Relaxed point defects in CaInN (P4/nmm)

Each is one defect in a periodic cell, named by the atoms that it adds and removes. Nearby atoms may have rearranged, and its site needn't be the most stable one. Unless it was free, the lattice is the bulk crystal's, which may come from another functional.

One N vacancy (Ca16In16N15), relaxed in r2SCAN:
47
Lattice="-7.3127 -7.3127 0 0 7.3127 8.1941 -14.6253 14.6253 16.3881" pbc="T T T"
In -4.56 -0.924 3.376
In -0.858 2.686 3.355
In -10.055 -2.742 4.833
In -6.399 0.914 4.851
N -6.399 0.914 6.934
N -2.742 4.57 6.942
N -10.1 0.914 6.96
N -6.399 4.615 6.96
Ca -8.214 -0.902 7.12
Ca -8.214 2.73 7.12
Ca -4.583 2.73 7.12
Ca -4.446 6.274 7.131
Ca -6.399 4.577 9.315
Ca -2.748 8.227 9.315
Ca -10.055 4.57 9.362
N -11.907 2.719 9.476
N -8.236 2.751 9.468
N -8.203 6.422 9.476
N -4.594 6.422 9.476
Ca -6.399 8.227 9.501
In -11.939 6.454 11.549
In -8.237 6.388 11.57
In -8.237 10.065 11.57
In -4.56 10.065 11.57
In -17.368 4.57 13.027
In -13.711 4.61 13.071
In -10.094 8.227 13.071
In -13.711 8.227 13.25
N -10.055 11.883 15.136
N -17.323 8.227 15.154
N -13.711 11.838 15.154
Ca -19.208 6.411 15.314
Ca -15.664 10.18 15.325
Ca -11.758 10.18 15.325
Ca -8.352 13.586 15.325
Ca -13.711 11.877 17.509
Ca -13.711 15.539 17.491
Ca -10.049 15.539 17.509
Ca -17.368 11.883 17.556
N -15.516 10.031 17.67
N -19.187 10.064 17.662
N -15.548 13.702 17.662
N -11.874 13.702 17.662
In -15.483 13.767 19.743
In -11.939 17.312 19.743
In -21.024 11.844 21.265
In -17.328 15.539 21.265
